Relaxed surfaces of ZrSnSe4 (P-3m1)

Miller indices refer to the conventional cell with roughly a = 3.8 Å, c = 12.4 Å. A slab's termination, or an adsorbate's site, needn't be the most stable one. Unless it was free, the lattice is the bulk crystal's, which may come from another functional.

A (0001) slab (4 Se, 1 Sn and 1 Zr atoms), relaxed in r2SCAN+rVV10 with the first 2 atoms held:
6
Lattice="3.8063 0 0 -1.9032 3.2964 0 0 0 24.3521" pbc="T T F"
Se 0 2.198 10.622
Se 1.903 1.099 13.688
Se 1.903 1.099 7.503
Zr 0 0 9.061
Sn 0 0 15.27
Se 0 2.198 16.85

A (10-16) slab (24 Se, 6 Sn and 6 Zr atoms), relaxed in r2SCAN+rVV10:
36
Lattice="3.8063 0 0 0 23.3536 0 0 0 27.6121" pbc="T T F"
Se 1.903 12.809 7.797
Se 0 1.372 7.922
Se 0 9.409 9.215
Zr 0 11.991 9.316
Se 1.903 21.232 9.272
Sn 1.903 0.507 9.442
Se 1.903 6.679 11.01
Se 0 18.432 11.024
Zr 1.903 9.383 11.192
Sn 0 21.136 11.233
Se 1.903 12.028 11.31
Se 0 0.47 11.442
Se 1.903 15.607 12.73
Se 0 3.896 12.789
Zr 0 6.579 12.904
Sn 1.903 18.302 12.95
Se 0 9.275 13.067
Se 1.903 21.001 13.149
Se 1.903 1.14 14.546
Se 0 12.767 14.463
Zr 1.903 3.836 14.708
Sn 0 15.466 14.662
Se 1.903 6.519 14.823
Se 0 18.161 14.883
Se 1.903 9.945 16.17
Se 0 21.74 16.302
Zr 0 1.031 16.42
Sn 1.903 12.632 16.379
Se 0 3.736 16.602
Se 1.903 15.336 16.588
Sn 0 9.908 18.17
Se 0 12.536 18.34
Zr 1.903 21.778 18.296
Se 1.903 1.006 18.397
Se 1.903 9.043 19.69
Se 0 20.959 19.815

A (01-14) slab (20 Se, 5 Sn and 5 Zr atoms), relaxed in r2SCAN+rVV10:
30
Lattice="3.8063 0 0 0 18.1126 0 0 0 24.8365" pbc="T T F"
Se 1.903 5.953 7.54
Se 1.903 15.141 7.524
Se 1.903 2.316 7.885
Se 1.903 11.524 7.901
Zr 0 13.246 8.136
Sn 0 4.055 8.166
Se 0 8.506 9.741
Se 0 17.653 9.753
Zr 1.903 15.805 10.094
Sn 1.903 6.643 10.158
Se 0 13.895 10.619
Se 0 4.748 10.687
Se 1.903 10.932 12.008
Se 1.903 1.87 12.07
Zr 0 0 12.418
Sn 0 9.056 12.418
Se 1.903 7.18 12.828
Se 1.903 16.243 12.766
Se 0 13.364 14.149
Se 0 4.217 14.217
Zr 1.903 2.307 14.743
Sn 1.903 11.469 14.679
Se 0 0.459 15.083
Se 0 9.606 15.095
Zr 0 4.866 16.7
Sn 0 14.057 16.67
Se 1.903 6.588 16.935
Se 1.903 15.796 16.952
Se 1.903 2.972 17.312
Se 1.903 12.16 17.297

A (10-14) slab (20 Se, 5 Sn and 5 Zr atoms), relaxed in r2SCAN+rVV10:
30
Lattice="3.8063 0 0 0 18.1126 0 0 0 27.8498" pbc="T T F"
Se 0 11.18 7.667
Se 0 2.408 7.765
Zr 1.903 10.687 9.319
Sn 1.903 1.847 9.421
Se 1.903 8.138 9.742
Se 1.903 17.348 9.758
Se 0 11.129 11.265
Se 0 2.192 11.392
Zr 0 8.516 11.682
Sn 0 17.629 11.702
Se 0 5.829 12.038
Se 0 14.936 12.002
Se 1.903 8.783 13.544
Se 1.903 17.857 13.612
Zr 1.903 6.114 13.925
Sn 1.903 15.171 13.925
Se 1.903 12.484 14.238
Se 1.903 3.446 14.306
Se 0 6.399 15.811
Se 0 15.405 15.848
Sn 0 12.712 16.148
Zr 0 3.713 16.168
Se 0 10.036 16.458
Se 0 1.1 16.584
Se 1.903 4.091 18.108
Se 1.903 12.993 18.092
Sn 1.903 10.382 18.429
Zr 1.903 1.541 18.531
Se 0 9.821 20.084
Se 0 1.049 20.183
